Relaxed surfaces of Li7Nb9O18 (Cm)

Miller indices refer to the conventional cell with roughly a = 5.1 Å, b = 8.8 Å, c = 15.8 Å, beta = 94.3°. A slab's termination, or an adsorbate's site, needn't be the most stable one. Unless it was free, the lattice is the bulk crystal's, which may come from another functional.

A (001) slab (14 Li, 18 Nb and 36 O atoms), relaxed in r2SCAN with the first 30 atoms held:
68
Lattice="5.0631 0 0 -0.0076 8.774 0 0 0 30.5828" pbc="T T F"
Li 4.435 1.087 12.736
Li 1.902 2.529 12.749
Li 4.45 4.002 12.749
Li 1.9 5.474 12.736
Li 4.43 6.916 12.749
Li 1.914 8.389 12.749
O 2.753 1.076 14.062
O 0.221 2.539 14.062
O 2.751 4.001 14.061
O 0.217 5.463 14.062
O 2.749 6.926 14.062
O 0.215 8.388 14.061
Nb 1.065 1.076 15.37
Nb 3.596 2.539 15.37
Nb 1.063 4.002 15.37
Nb 3.593 5.463 15.37
Nb 1.061 6.926 15.37
Nb 3.591 8.389 15.37
O 2.753 1.077 16.68
O 0.221 2.54 16.68
O 2.751 4 16.68
O 0.217 5.464 16.68
O 2.748 6.927 16.68
O 0.216 8.387 16.68
Li 4.441 1.077 18.005
Li 1.908 2.54 17.986
Li 4.437 4.002 17.986
Li 1.905 5.464 18.005
Li 4.436 6.927 17.986
Li 1.902 8.389 17.986
Li 0.215 8.387 7.73
O 1.034 1.003 8.951
O 3.598 2.521 8.965
O 1.062 4.003 8.963
O 3.595 5.485 8.965
O 1.029 7.002 8.95
O 3.662 8.39 8.951
Nb 2.761 1.076 10.148
Nb 0.216 2.538 10.134
Nb 2.747 4.001 10.125
Nb 0.212 5.467 10.133
Nb 2.757 6.929 10.147
Nb 0.22 8.389 10.262
O 1.08 1.102 11.498
O 3.597 2.543 11.466
O 1.062 4.003 11.458
O 3.594 5.461 11.466
O 1.075 6.902 11.497
O 3.569 8.389 11.507
O 3.581 5.465 19.241
O 1.063 1.078 19.272
O 3.607 2.528 19.257
O 1.058 4.002 19.257
O 1.055 6.927 19.256
O 3.602 8.402 19.257
Nb 2.735 1.078 20.602
Nb 0.228 2.556 20.604
Nb 2.765 3.978 20.556
Nb 0.186 5.465 20.562
Nb 2.762 6.951 20.556
Nb 0.224 8.373 20.604
O 1.063 1.078 21.77
O 3.598 2.551 21.756
O 1.089 4.06 21.803
O 3.538 5.465 21.791
O 1.087 6.869 21.803
O 3.593 8.379 21.756
Li 1.91 5.464 22.893

A (131) slab (35 Li, 45 Nb and 90 O atoms), relaxed in r2SCAN with the first 80 atoms held:
170
Lattice="8.774 0 0 3.3596 16.1084 0 0 0 29.0646" pbc="T T F"
Nb 3.305 9.062 11.74
Nb 6.23 9.062 11.74
Nb 9.154 9.062 11.74
Nb 4.799 14.337 11.941
Nb 7.691 14.344 11.881
Nb 10.579 14.332 11.942
Li 1.853 6.328 12.054
Li 4.767 6.325 12.071
Li 7.682 6.316 12.051
Nb 3.301 3.61 12.357
Nb 6.206 3.604 12.39
Nb 9.177 3.657 12.405
O 3.304 12.877 12.478
O 6.239 12.876 12.499
O 9.141 12.873 12.5
O 7.72 2.287 12.934
O 3.302 15.361 12.931
O 1.835 2.304 12.979
O 4.742 2.27 13.025
O 9.107 15.346 13.006
O 6.275 15.352 13.01
O 3.307 7.451 13.141
O 6.231 7.451 13.143
O 9.156 7.451 13.142
Li 4.767 11.465 13.074
Li 7.692 11.484 13.079
Li 10.616 11.465 13.075
O 1.859 4.763 13.479
O 4.76 4.758 13.461
O 7.682 4.757 13.466
O 3.306 10.02 13.649
O 6.23 10.02 13.65
O 9.156 10.02 13.65
Li 4.217 0.477 14.019
Nb 1.845 8.571 14.224
Nb 4.769 8.571 14.224
Nb 7.694 8.572 14.223
Nb 6.194 13.841 14.426
Nb 9.188 13.846 14.425
Nb 3.306 13.854 14.364
Li 3.297 5.825 14.535
Li 6.242 5.837 14.537
Li 9.157 5.834 14.554
Nb 7.69 3.119 14.841
Nb 1.821 3.113 14.873
Nb 4.792 3.166 14.888
O 4.756 12.382 14.984
O 7.694 12.386 14.962
O 10.628 12.385 14.983
O 3.335 1.797 15.418
O 7.691 14.87 15.415
O 6.224 1.813 15.463
O 9.131 1.779 15.508
O 4.722 14.855 15.49
O 10.665 14.861 15.493
O 1.846 6.96 15.626
O 4.771 6.96 15.626
O 7.696 6.961 15.625
Li 3.307 10.993 15.562
Li 6.231 10.974 15.559
Li 9.156 10.974 15.557
O 9.15 4.267 15.944
O 3.297 4.266 15.95
O 6.248 4.273 15.963
O 4.772 9.529 16.134
O 7.695 9.529 16.132
O 10.619 9.529 16.133
Li 11.966 16.095 16.502
Nb 3.309 8.081 16.707
Nb 6.234 8.08 16.707
Nb 9.158 8.081 16.708
Nb 7.695 13.363 16.848
Nb 4.803 13.355 16.908
Nb 10.583 13.351 16.909
Li 1.857 5.346 17.021
Li 4.772 5.343 17.038
Li 7.687 5.334 17.018
Nb 3.305 2.629 17.324
Nb 6.211 2.622 17.357
Nb 9.181 2.675 17.372
Nb 3.289 4.723 7.533
Nb 6.248 4.729 7.534
Nb 9.141 4.719 7.543
O 4.765 3.406 7.836
O 1.843 3.381 7.853
O 7.683 3.375 7.874
O 7.658 14.885 8.09
O 1.838 5.81 8.523
O 4.763 5.833 8.492
O 7.69 5.811 8.54
Nb 6.206 14.744 9.425
Nb 9.06 14.692 9.454
Nb 3.372 14.729 9.553
Li 3.299 6.899 9.798
Li 6.236 6.895 9.805
Li 9.154 6.885 9.81
Nb 1.837 4.091 9.914
Nb 4.768 4.142 9.901
Nb 7.686 4.089 9.925
O 10.584 13.35 9.911
O 4.783 13.319 10.013
O 7.672 13.263 10.064
O 10.555 15.808 10.179
O 7.696 15.863 10.442
O 3.346 2.745 10.456
O 6.177 2.741 10.472
O 9.155 2.76 10.51
O 4.76 15.843 10.451
O 1.844 7.918 10.764
O 4.767 7.915 10.766
O 7.691 7.915 10.767
Li 3.317 11.799 10.774
Li 6.255 11.834 10.762
Li 9.124 11.809 10.758
Li 4.79 1.444 11.02
O 3.298 5.232 10.972
O 6.226 5.23 10.989
O 9.156 5.237 10.977
O 4.768 10.489 11.268
O 7.693 10.484 11.272
O 10.617 10.492 11.268
Li 0.399 0.992 12.257
O 3.294 11.897 17.448
O 9.161 11.891 17.449
O 6.245 11.91 17.465
O 7.716 1.391 17.722
O 1.835 1.423 17.824
O 4.761 1.374 17.868
O 3.321 14.367 17.927
Li 4.772 10.532 17.998
Li 7.684 10.539 18.005
Li 10.627 10.567 18.038
O 6.271 14.367 17.988
O 9.105 14.37 17.972
O 3.31 6.495 18.109
O 6.233 6.492 18.11
O 9.158 6.494 18.11
O 4.768 3.837 18.297
O 7.682 3.835 18.3
O 1.855 3.874 18.294
Li 7.663 15.751 18.404
O 3.302 9.04 18.605
O 6.235 9.029 18.599
O 9.164 9.04 18.606
Nb 1.847 7.608 19.169
Nb 4.77 7.607 19.169
Nb 7.698 7.607 19.169
Li 3.311 4.794 19.278
Li 6.227 4.801 19.286
Li 9.16 4.826 19.304
Nb 3.404 12.895 19.348
Nb 6.225 12.865 19.416
Nb 9.053 12.871 19.363
O 4.779 11.363 19.776
O 7.682 11.369 19.808
O 10.622 11.54 19.962
Li 6.225 10.102 20.32
O 4.702 13.829 20.348
O 7.763 13.891 20.309
Li 3.299 10.174 20.365
Li 9.173 10.157 20.375
O 1.845 6 20.585
O 4.77 5.996 20.58
O 7.7 5.995 20.58
O 1.846 8.567 21.088
O 4.775 8.56 21.088
O 7.694 8.559 21.089
Nb 3.309 7.14 21.55
Nb 6.234 7.133 21.55
Nb 9.158 7.14 21.552

A (13-1) slab (35 Li, 45 Nb and 90 O atoms), relaxed in r2SCAN with the first 76 atoms held:
170
Lattice="8.774 0 0 3.3639 15.9215 0 0 0 28.8582" pbc="T T F"
O 3.297 3.849 11.888
O 9.15 3.848 11.882
O 6.248 3.859 11.898
Li 4.772 10.409 11.934
Li 7.697 10.428 11.933
Li 10.62 10.409 11.936
O 0.357 1.348 12.244
O 3.335 1.337 12.153
O 6.224 1.367 12.19
Nb 3.31 13.08 12.415
Nb 6.199 13.088 12.478
Nb 9.193 13.092 12.475
Li 1.857 5.21 12.568
Li 4.772 5.212 12.585
Li 7.687 5.197 12.57
O 3.311 9.215 12.932
O 6.235 9.215 12.933
O 9.161 9.215 12.933
O 7.696 14.374 13.096
O 4.727 14.383 13.172
O 10.669 14.39 13.174
O 3.311 6.616 13.251
O 6.235 6.617 13.252
O 9.16 6.616 13.252
O 7.698 11.873 13.441
O 4.76 11.876 13.463
O 10.633 11.878 13.461
Nb 3.305 2.722 13.704
Nb 6.211 2.726 13.737
Nb 9.181 2.781 13.735
Li 11.97 15.877 13.748
Nb 1.849 8.018 13.93
Nb 4.773 8.018 13.93
Nb 7.699 8.018 13.929
O 1.863 4.168 14.411
O 4.765 4.157 14.395
O 7.686 4.157 14.401
Li 3.312 10.737 14.446
Li 6.235 10.717 14.449
Li 9.161 10.717 14.447
O 7.724 1.646 14.665
O 1.839 1.676 14.703
O 4.747 1.657 14.757
Nb 7.699 13.389 14.928
Nb 4.808 13.401 14.988
Nb 10.588 13.397 14.991
Li 3.302 5.506 15.082
Li 6.246 5.518 15.081
Li 9.161 5.52 15.098
O 4.776 9.524 15.446
O 7.7 9.523 15.444
O 10.624 9.524 15.445
O 3.311 14.682 15.609
O 6.284 14.699 15.687
O 9.116 14.692 15.685
O 1.85 6.925 15.765
O 4.775 6.925 15.764
O 7.7 6.925 15.764
O 3.313 12.181 15.954
O 6.248 12.187 15.974
O 9.15 12.184 15.976
Nb 1.826 3.035 16.25
Nb 7.694 3.031 16.217
Nb 4.797 3.09 16.248
Li 4.221 0.264 16.26
Nb 3.314 8.327 16.442
Nb 6.238 8.326 16.442
Nb 9.163 8.327 16.443
O 3.301 4.466 16.913
O 6.253 4.476 16.923
O 9.154 4.465 16.907
Li 4.776 11.026 16.96
Li 7.701 11.045 16.959
Li 10.625 11.026 16.961
O 3.34 1.954 17.178
O 6.229 1.984 17.215
Nb 3.309 12.335 7.54
Nb 6.246 12.324 7.532
Nb 9.149 12.327 7.534
O 4.776 13.641 7.947
O 10.619 13.645 7.942
O 7.694 13.64 7.959
O 4.773 11.168 8.433
O 7.698 11.159 8.444
O 10.621 11.174 8.44
Nb 3.299 2.196 8.809
Nb 6.225 2.186 8.812
Nb 9.144 2.259 8.781
O 4.764 3.572 9.335
O 1.85 3.6 9.359
O 7.67 3.598 9.354
O 1.783 1.048 9.614
O 4.745 1.037 9.648
O 7.742 1.049 9.613
Li 3.308 10.012 9.64
Li 6.235 10.005 9.648
Li 9.163 10.009 9.65
Nb 4.795 12.769 9.944
Nb 10.602 12.786 9.946
Nb 7.697 12.76 9.961
Li 3.301 5.039 10.229
Li 6.247 5.042 10.23
Li 9.161 5.046 10.247
O 4.772 8.919 10.528
O 7.698 8.92 10.531
O 10.623 8.92 10.528
O 3.323 14.084 10.58
O 6.259 14.097 10.629
O 9.126 14.089 10.627
Li 3.759 15.865 10.64
O 1.848 6.317 10.842
O 4.773 6.315 10.842
O 7.699 6.319 10.842
O 3.308 11.586 10.915
O 6.229 11.572 10.954
O 9.169 11.577 10.953
Nb 1.845 2.462 11.231
Nb 4.781 2.48 11.226
Nb 7.677 2.468 11.239
Nb 3.311 7.706 11.418
Nb 6.235 7.707 11.419
Nb 9.16 7.708 11.42
Li 7.652 15.552 11.421
O 9.087 1.994 17.285
Nb 3.314 13.662 17.486
Li 7.7 5.725 17.592
Li 1.842 5.765 17.555
Li 4.777 5.782 17.567
Nb 6.141 13.797 17.579
Nb 9.231 13.765 17.57
O 7.711 14.972 17.871
O 3.313 9.813 17.954
O 6.242 9.816 17.954
O 9.161 9.816 17.954
Li 7.777 0.769 18.196
O 4.746 14.908 18.156
O 10.641 14.917 18.162
O 6.24 7.246 18.268
O 9.16 7.246 18.267
O 3.315 7.25 18.265
O 4.769 12.409 18.358
O 10.63 12.418 18.368
O 7.708 12.514 18.374
Nb 3.31 3.372 18.771
Nb 6.138 3.304 18.873
Nb 9.245 3.309 18.886
Nb 1.851 8.628 18.932
Nb 4.777 8.629 18.932
Nb 7.701 8.628 18.93
O 7.696 4.727 19.347
O 1.857 4.824 19.286
O 4.758 4.823 19.291
Li 3.315 11.391 19.283
Li 6.258 11.413 19.26
Li 9.147 11.409 19.272
O 7.686 2.217 19.462
O 1.844 2.364 19.723
O 4.77 2.36 19.718
Li 3.306 6.033 19.912
Li 6.247 6.017 19.92
Li 9.145 6.023 19.917
O 4.775 10.132 20.461
O 7.702 10.136 20.455
O 10.627 10.132 20.46
O 1.852 7.54 20.777
O 4.777 7.541 20.778
O 7.702 7.538 20.776
Nb 3.315 8.925 21.343
Nb 6.239 8.926 21.341
Nb 9.164 8.925 21.341

A (100) slab (35 Li, 45 Nb and 90 O atoms), relaxed in r2SCAN with the first 72 atoms held:
170
Lattice="8.7674 0 0 0 15.8471 0 0 0 28.6811" pbc="T T F"
Li 1.46 10.437 11.795
Li 7.307 10.437 11.795
Li 4.384 10.457 11.797
O 0 1.395 11.955
O 2.976 1.369 11.963
O 5.792 1.369 11.963
O 2.919 3.888 12.14
O 5.848 3.888 12.14
Li 4.384 15.64 12.051
O 0 3.895 12.17
Nb 0 7.766 12.443
Nb 2.923 7.766 12.443
Nb 5.844 7.766 12.443
O 0 11.642 12.744
O 2.935 11.641 12.725
O 5.832 11.641 12.725
Nb 1.48 2.49 12.877
Nb 4.384 2.541 12.923
Nb 7.287 2.49 12.877
O 2.967 14.16 12.893
O 5.801 14.16 12.893
O 0 14.16 12.975
O 1.462 6.398 13.187
O 4.384 6.397 13.187
O 7.305 6.398 13.187
O 1.462 9.009 13.382
O 4.384 9.008 13.384
O 7.306 9.009 13.382
Nb 1.498 12.899 13.653
Nb 4.384 12.899 13.712
Nb 7.27 12.899 13.653
Li 0 5.014 13.919
Li 2.913 5.025 13.936
Li 5.855 5.025 13.936
Li 2.923 10.248 14.321
Li 5.844 10.248 14.321
Li 0 10.268 14.323
O 1.408 1.18 14.489
O 4.384 1.206 14.481
O 7.359 1.18 14.489
Li 0 15.45 14.578
O 1.465 3.699 14.667
O 4.384 3.706 14.696
O 7.303 3.699 14.667
Nb 1.461 7.577 14.969
Nb 4.384 7.576 14.969
Nb 7.307 7.577 14.969
O 1.448 11.452 15.252
O 4.384 11.453 15.271
O 7.319 11.452 15.252
Nb 2.903 2.3 15.404
Nb 5.864 2.3 15.404
Nb 0 2.352 15.449
O 1.417 13.971 15.419
O 7.35 13.971 15.419
O 4.384 13.971 15.501
O 0 6.208 15.714
O 2.922 6.209 15.714
O 5.846 6.209 15.714
O 0 8.819 15.91
O 2.922 8.819 15.909
O 5.846 8.819 15.909
Nb 0 12.71 16.238
Nb 2.886 12.71 16.179
Nb 5.881 12.71 16.179
Li 4.384 4.825 16.445
Li 1.471 4.836 16.463
Li 7.296 4.836 16.463
Li 1.46 10.059 16.848
Li 4.384 10.078 16.85
Li 7.307 10.059 16.848
O 0 1.017 17.007
Nb 0 8.133 7.516
Nb 2.923 8.13 7.52
Nb 5.845 8.13 7.52
O 1.458 6.775 8.147
O 7.31 6.775 8.147
O 4.384 6.769 8.152
O 1.46 9.381 8.344
O 4.384 9.384 8.349
O 7.307 9.381 8.344
Li 0 5.333 9.054
Li 2.949 5.275 9.083
Li 5.818 5.275 9.083
Li 0 10.686 9.447
O 1.407 1.595 9.529
O 7.36 1.595 9.529
Li 2.947 10.71 9.476
Li 5.82 10.71 9.476
O 4.384 1.539 9.676
O 4.384 4.026 9.732
O 1.473 4.114 9.736
O 7.294 4.114 9.736
Nb 1.462 7.949 9.941
Nb 4.384 7.947 9.942
Nb 7.306 7.949 9.941
Nb 2.856 2.597 10.264
Nb 5.912 2.597 10.264
O 1.462 11.77 10.318
O 7.305 11.77 10.318
O 4.384 11.863 10.32
Nb 0 2.772 10.354
O 1.403 14.298 10.445
O 7.365 14.298 10.445
Li 0 15.818 10.38
O 0 6.602 10.67
O 2.924 6.598 10.671
O 5.843 6.598 10.671
O 4.384 14.334 10.662
O 0 9.182 10.862
O 2.925 9.182 10.861
O 5.842 9.182 10.861
Nb 2.834 13.167 11.052
Nb 5.933 13.167 11.052
Nb 0 13.034 11.154
Li 4.384 5.119 11.41
Li 1.485 5.159 11.442
Li 7.282 5.159 11.442
O 2.961 0.991 17.048
O 5.806 0.991 17.048
Li 4.384 15.301 16.969
O 0 3.539 17.211
O 2.921 3.529 17.178
O 5.846 3.529 17.178
Nb 0 7.385 17.49
Nb 2.923 7.385 17.49
Nb 5.844 7.385 17.49
O 0 11.271 17.8
O 2.919 11.257 17.767
O 5.848 11.257 17.767
Nb 1.48 2.173 17.923
Nb 4.384 2.188 17.936
Nb 7.288 2.173 17.923
O 2.948 13.776 17.993
O 5.82 13.776 17.993
O 1.462 6.028 18.133
O 4.384 6.025 18.132
O 7.305 6.028 18.133
O 0 13.774 18.052
O 1.461 8.636 18.322
O 4.384 8.635 18.322
O 7.307 8.636 18.322
Li 0 15.541 18.54
Nb 1.483 12.493 18.724
Nb 4.384 12.489 18.709
Nb 7.284 12.493 18.724
Li 0 4.793 18.788
Li 2.917 4.791 18.8
Li 5.85 4.791 18.8
Li 0 9.757 19.156
Li 2.922 9.754 19.152
Li 5.846 9.754 19.152
O 1.409 0.855 19.624
O 7.359 0.855 19.624
O 4.384 0.871 19.65
O 1.474 3.411 19.737
O 7.294 3.411 19.737
O 4.384 3.397 19.77
O 1.464 10.949 20.299
O 4.384 10.945 20.298
O 7.303 10.949 20.299
Nb 2.918 2.048 20.367
Nb 5.85 2.048 20.367
Nb 0 2.103 20.382
O 1.458 13.44 20.687
O 4.384 13.437 20.693
O 7.31 13.44 20.687
Nb 0 12.142 21.152
Nb 2.929 12.144 21.155
Nb 5.839 12.144 21.155

A (130) slab (35 Li, 45 Nb and 90 O atoms), relaxed in r2SCAN with the first 71 atoms held:
170
Lattice="8.774 0 0 -1.0253 15.8139 0 0 0 28.4936" pbc="T T F"
Li 0.383 5.44 11.74
Li 3.297 5.428 11.723
Li 6.242 5.44 11.723
Li 0.382 10.674 11.924
Li 3.307 10.693 11.926
Li 6.231 10.674 11.925
Li 4.217 0.066 12.053
Nb 7.69 2.804 12.45
Nb 1.821 2.803 12.483
Nb 4.792 2.857 12.489
O 1.846 6.721 12.622
O 4.771 6.72 12.622
O 7.696 6.721 12.621
O 1.845 9.337 12.72
O 4.772 9.337 12.72
O 7.695 9.337 12.719
Nb 7.695 13.235 12.823
Nb 1.809 13.233 12.886
Nb 4.803 13.237 12.884
O 3.335 1.588 13.228
O 0.357 1.585 13.319
O 6.224 1.612 13.269
O 0.376 4.11 13.359
O 3.297 4.11 13.365
O 6.248 4.119 13.377
Nb 0.384 7.997 13.514
Nb 3.309 7.997 13.513
Nb 6.234 7.996 13.514
O 3.309 11.88 13.644
O 0.371 11.879 13.666
O 6.244 11.882 13.665
O 3.306 14.404 13.701
O 0.338 14.401 13.777
O 6.28 14.408 13.78
Li 1.857 5.346 14.253
Li 4.772 5.345 14.27
Li 7.687 5.333 14.253
Li 1.846 10.579 14.455
Li 4.772 10.579 14.454
Li 7.697 10.599 14.455
Li 7.581 15.785 14.583
Nb 3.305 2.709 14.979
Nb 6.211 2.708 15.013
Nb 0.407 2.763 15.019
O 0.386 6.625 15.151
O 3.311 6.626 15.151
O 6.235 6.626 15.152
O 0.387 9.242 15.25
O 3.311 9.242 15.248
O 6.235 9.242 15.249
Nb 0.419 13.143 15.414
Nb 3.31 13.141 15.353
Nb 6.199 13.138 15.416
O 1.839 1.517 15.799
O 4.747 1.49 15.849
O 7.724 1.493 15.757
O 1.863 4.024 15.907
O 4.765 4.016 15.889
O 7.686 4.016 15.895
Nb 1.849 7.902 16.044
Nb 4.773 7.902 16.044
Nb 7.699 7.902 16.043
O 1.859 11.787 16.195
O 4.76 11.785 16.196
O 7.698 11.785 16.174
O 7.696 14.309 16.231
O 1.895 14.313 16.31
O 4.727 14.307 16.307
Li 3.302 5.239 16.782
Li 0.387 5.25 16.8
Li 6.246 5.251 16.783
Nb 1.854 3.171 7.501
Nb 4.747 3.16 7.514
Nb 7.666 3.163 7.505
Nb 1.861 13.244 7.878
Nb 4.755 13.25 7.884
Nb 7.705 13.259 7.893
O 0.371 1.913 7.989
O 3.286 1.89 8.037
O 6.221 1.889 8.015
O 0.367 4.406 8.282
O 3.297 4.394 8.33
O 6.216 4.385 8.322
O 0.393 14.47 8.505
O 3.31 14.465 8.521
O 6.234 14.472 8.479
O 3.312 11.946 8.595
O 0.386 11.957 8.586
O 6.236 11.967 8.583
Li 4.771 5.636 9.421
Li 7.687 5.648 9.409
Li 1.85 5.65 9.415
Li 1.845 10.63 9.596
Li 4.774 10.633 9.599
Li 7.691 10.639 9.591
Nb 0.377 2.946 9.935
Nb 3.291 2.903 9.965
Nb 6.219 2.889 9.958
O 0.383 6.805 10.204
O 3.307 6.805 10.205
O 6.233 6.806 10.203
O 0.383 9.423 10.298
O 3.308 9.423 10.3
O 6.233 9.423 10.298
Nb 0.407 13.304 10.332
Nb 3.311 13.29 10.346
Nb 6.213 13.324 10.337
O 1.792 1.654 10.722
O 7.734 1.658 10.706
O 4.743 1.664 10.76
O 1.835 4.192 10.844
O 4.767 4.191 10.83
O 7.682 4.187 10.826
Nb 1.846 8.089 10.988
Nb 4.77 8.088 10.988
Nb 7.696 8.089 10.987
O 1.84 11.968 11.145
O 4.783 11.972 11.143
O 7.692 11.988 11.107
O 1.871 14.509 11.209
O 4.738 14.499 11.206
O 7.706 14.501 11.162
Li 0.39 0.443 11.431
Li 0.407 10.529 16.943
Li 6.209 10.53 16.944
Li 3.31 10.589 16.967
Li 3.127 15.701 17.066
Nb 7.697 2.669 17.544
Nb 1.795 2.574 17.61
Nb 4.857 2.615 17.621
O 1.851 6.551 17.678
O 4.771 6.552 17.678
O 7.7 6.553 17.677
O 1.851 9.141 17.767
O 4.771 9.141 17.767
O 7.698 9.137 17.767
Nb 7.695 12.971 17.911
Nb 1.76 13.127 18.025
Nb 4.853 13.139 18.023
O 3.33 1.424 18.063
O 0.372 1.484 18.321
O 6.245 1.501 18.289
O 3.301 3.917 18.311
O 0.386 3.981 18.31
O 6.25 4.012 18.305
Nb 3.311 7.82 18.548
O 3.302 14.266 18.517
Nb 0.387 7.818 18.55
Nb 6.236 7.818 18.55
O 0.39 11.644 18.601
O 6.225 11.648 18.599
O 3.309 11.763 18.611
Li 7.662 15.569 18.649
O 0.316 14.174 18.751
O 6.3 14.174 18.755
Li 1.858 5.076 19.115
Li 4.76 5.101 19.122
Li 7.707 5.099 19.131
Li 1.869 10.5 19.31
Li 4.751 10.507 19.306
Li 7.693 10.462 19.331
O 0.386 6.45 20.199
O 3.313 6.451 20.197
O 6.234 6.453 20.201
O 0.384 9.064 20.294
O 3.311 9.073 20.287
O 6.24 9.066 20.293
Nb 1.849 7.733 20.975
Nb 4.774 7.736 20.975
Nb 7.698 7.73 20.978

A (001) slab (7 Li, 9 Nb and 18 O atoms), relaxed in r2SCAN with the first 12 atoms held:
34
Lattice="5.0631 0 0 -2.5278 4.387 0 0 0 29.0174" pbc="T T F"
O 0.815 1.411 12.496
O 3.349 2.872 12.496
O 0.817 4.336 12.496
Nb 4.191 1.41 13.805
Nb 1.66 2.873 13.805
Nb -0.87 4.335 13.805
O 0.816 1.411 15.114
O 3.348 2.872 15.114
O 0.817 4.335 15.114
Li 2.502 1.41 16.421
Li -0.027 2.871 16.421
Li 2.505 4.335 16.44
O 4.195 1.399 7.436
O 1.664 2.88 7.437
O -0.882 4.333 7.436
Nb 0.823 1.424 8.583
Nb 3.356 2.856 8.583
Nb 0.799 4.334 8.583
O 4.192 1.404 9.919
O 1.662 2.876 9.919
O -0.876 4.333 9.919
Li 2.503 1.41 11.181
Li -0.028 2.873 11.181
Li 2.505 4.334 11.174
O 4.193 1.4 17.695
O 1.662 2.876 17.694
O -0.88 4.331 17.695
Nb 0.826 1.43 19.012
Nb 3.359 2.846 19.011
Nb 0.789 4.331 19.011
O 4.211 1.367 20.267
O 1.681 2.909 20.267
O -0.917 4.331 20.267
Li 2.502 4.329 21.263

A (13-2) slab (35 Li, 45 Nb and 90 O atoms), relaxed in r2SCAN with the first 80 atoms held:
170
Lattice="8.774 0 0 -1.0209 16.4233 0 0 0 29.231" pbc="T T F"
Nb 1.849 7.937 12.097
Nb 4.773 7.938 12.097
Nb 7.699 7.937 12.096
Li 0.387 10.684 12.195
Li 3.312 10.703 12.191
Li 6.235 10.684 12.197
Nb 1.814 13.415 12.322
Nb 4.808 13.419 12.319
Nb 7.699 13.398 12.262
Nb 0.407 2.733 12.706
Nb 3.305 2.669 12.684
Nb 6.211 2.678 12.716
O 3.311 14.78 12.737
O 0.342 14.801 12.81
O 6.284 14.808 12.811
O 4.765 4.193 13.147
O 1.863 4.206 13.161
O 7.686 4.194 13.153
Li 7.585 16.365 13.15
O 1.85 9.657 13.365
O 4.776 9.657 13.365
O 7.7 9.657 13.364
O 0.376 12.368 13.482
O 3.313 12.361 13.46
O 6.248 12.37 13.479
Li 0.387 5.648 13.633
Li 3.302 5.631 13.62
Li 6.246 5.643 13.617
O 1.839 1.788 13.831
O 7.724 1.752 13.799
O 4.747 1.778 13.887
O 1.85 7.138 14.078
O 4.775 7.138 14.077
O 7.7 7.138 14.076
Nb 0.389 8.627 14.533
Nb 3.314 8.627 14.532
Nb 6.238 8.627 14.533
Li 1.851 11.374 14.633
Li 4.776 11.373 14.631
Li 7.701 11.392 14.627
Nb 3.315 14.087 14.698
Nb 0.423 14.108 14.755
Nb 6.203 14.104 14.758
Nb 4.797 3.422 15.141
Nb 7.694 3.359 15.12
Nb 1.826 3.368 15.152
O 1.899 15.497 15.247
O 4.731 15.49 15.246
O 7.7 15.47 15.173
Li 4.221 0.631 15.586
O 0.38 4.882 15.583
O 3.301 4.884 15.589
O 6.253 4.896 15.597
O 0.391 10.346 15.801
O 3.315 10.346 15.799
O 6.239 10.346 15.8
O 1.863 13.059 15.915
O 4.765 13.057 15.918
O 7.702 13.051 15.896
Li 1.861 6.332 16.053
Li 4.776 6.337 16.069
Li 7.691 6.321 16.056
O 3.34 2.442 16.235
O 0.362 2.467 16.323
O 6.229 2.477 16.267
O 0.391 7.827 16.513
O 3.315 7.827 16.512
O 6.239 7.827 16.514
Nb 1.854 9.316 16.969
Nb 4.778 9.316 16.969
Nb 7.703 9.316 16.968
Li 0.391 12.063 17.067
Li 3.316 12.082 17.063
Li 6.24 12.063 17.069
Nb 7.704 14.776 17.134
Nb 1.818 14.794 17.194
Nb 4.812 14.797 17.191
Nb 3.31 4.048 17.556
Nb 0.412 4.111 17.577
Nb 6.215 4.057 17.588
Nb 7.693 11.886 7.552
Nb 1.853 11.953 7.557
Nb 4.759 11.961 7.558
O 3.303 13.335 7.799
O 0.321 13.353 7.812
O 6.296 13.359 7.811
Li 7.709 14.664 8.392
O 0.394 10.901 8.629
O 3.309 10.932 8.624
O 6.214 10.909 8.63
Nb 0.404 12.686 9.887
Nb 3.304 12.731 9.89
Nb 6.209 12.699 9.885
Li 1.852 9.941 9.986
Li 4.771 9.945 9.983
Li 7.696 9.934 9.989
O 7.696 14.101 10.238
Nb 1.823 2.104 10.321
Nb 7.695 2.128 10.331
Nb 4.767 2.214 10.258
O 1.839 14.092 10.336
O 4.758 14.132 10.351
O 0.383 3.551 10.688
O 3.275 3.569 10.688
O 6.242 3.586 10.712
O 0.387 8.997 11.032
O 3.312 8.997 11.03
O 6.236 8.997 11.031
O 7.69 11.67 11.026
O 1.851 11.675 11.057
O 4.767 11.688 11.051
O 3.374 1.055 11.172
O 6.166 1.069 11.202
O 0.353 1.079 11.334
Li 1.864 5.119 11.349
Li 4.781 5.132 11.375
Li 7.684 5.116 11.354
Li 3.767 16.044 11.487
O 0.387 6.475 11.744
O 3.314 6.477 11.743
O 6.236 6.477 11.745
O 3.313 16.056 17.407
Li 8.647 1.102 17.594
O 0.344 16.081 17.563
O 6.282 16.084 17.561
O 4.741 5.542 18.045
O 1.901 5.564 18.031
O 7.689 5.571 18.018
O 1.855 11.017 18.234
O 4.777 11.017 18.234
O 7.702 11.017 18.233
O 0.391 13.653 18.214
O 3.315 13.686 18.208
O 6.239 13.658 18.215
Li 3.321 6.916 18.502
Li 6.219 6.947 18.467
Li 0.406 6.972 18.463
O 7.723 3.187 18.735
O 1.897 3.237 18.781
O 4.724 3.235 18.805
O 1.854 8.528 18.937
O 4.777 8.526 18.937
O 7.703 8.533 18.935
Li 1.851 12.792 19.292
Li 4.779 12.794 19.291
Li 7.702 12.809 19.276
Nb 0.391 9.998 19.381
Nb 3.316 9.994 19.381
Nb 6.24 9.996 19.381
Nb 7.719 4.796 20.061
Nb 1.783 4.716 20.176
Nb 4.827 4.676 20.205
O 0.386 6.299 20.309
O 6.244 6.269 20.314
O 3.312 6.212 20.374
Li 4.763 7.555 20.743
Li 7.696 7.599 20.75
O 0.393 11.718 20.659
O 3.316 11.716 20.658
O 6.238 11.717 20.659
Li 1.872 7.572 20.751
O 3.308 3.82 21.02
O 6.253 3.92 21.136
O 0.382 3.966 21.164
O 0.389 9.206 21.373
O 3.314 9.199 21.37
O 6.244 9.203 21.372
Nb 1.854 10.659 21.716
Nb 4.778 10.656 21.716
Nb 7.703 10.662 21.716
